Relaxed crystal structures

Co2VO5 (C2/c), relaxed in r2SCAN+U:
{"group": "C2/c", "cell": {"a": 7.558, "b": 8.086, "c": 7.005, "beta": 119.98}, "sites": [["Co", "4a", 0, 0, 0], ["Co", "4c", 0.25, 0.25, 0], ["V", "4e", 0, 0.3878, 0.25], ["O", "4e", 0, 0.9002, 0.25], ["O", "8f", 0.2112, 0.5168, 0.368], ["O", "8f", 0.0197, 0.263, 0.0687]]}

Fe2VO5 (P-1), relaxed in r2SCAN+U:
{"group": "P-1", "cell": {"a": 5.55, "b": 5.578, "c": 7.376, "alpha": 69.52, "beta": 68.01, "gamma": 89.78}, "sites": [["Fe", "1a", 0, 0, 0], ["Fe", "1b", 0, 0, 0.5], ["Fe", "1c", 0, 0.5, 0], ["Fe", "1f", 0.5, 0, 0.5], ["V", "2i", 0.3764, 0.6175, 0.2472], ["O", "2i", 0.1145, 0.9128, 0.7428], ["O", "2i", 0.2176, 0.7194, 0.0815], ["O", "2i", 0.2766, 0.7719, 0.4191], ["O", "2i", 0.2889, 0.3048, 0.8822], ["O", "2i", 0.3064, 0.2884, 0.3625]]}

Co2VO5 (Cc), relaxed in r2SCAN+U:
{"group": "Cc", "cell": {"a": 9.953, "b": 5.092, "c": 6.844, "beta": 109.61}, "sites": [["Co", "4a", 0, 0.0089, 0], ["Co", "4a", 0.8714, 0.4828, 0.7838], ["V", "4a", 0.1378, 0.514, 0.2209], ["O", "4a", 0.087, 0.6385, 0.9507], ["O", "4a", 0.9048, 0.3582, 0.0581], ["O", "4a", 0.185, 0.1973, 0.1694], ["O", "4a", 0.7966, 0.8459, 0.8387], ["O", "4a", 0.0079, 0.7904, 0.249]]}

Co2VO5 (Pnnm), relaxed in r2SCAN+U:
{"group": "Pnnm", "cell": {"a": 8.44, "b": 8.349, "c": 5.837}, "sites": [["Co", "4e", 0, 0, 0.2473], ["Co", "4g", 0.3785, 0.1492, 0.5], ["V", "4g", 0.2479, 0.2545, 0], ["O", "4g", 0.4299, 0.3748, 0.5], ["O", "4g", 0.4275, 0.3613, 0], ["O", "4g", 0.107, 0.4008, 0], ["O", "8h", 0.2287, 0.1378, 0.2387]]}
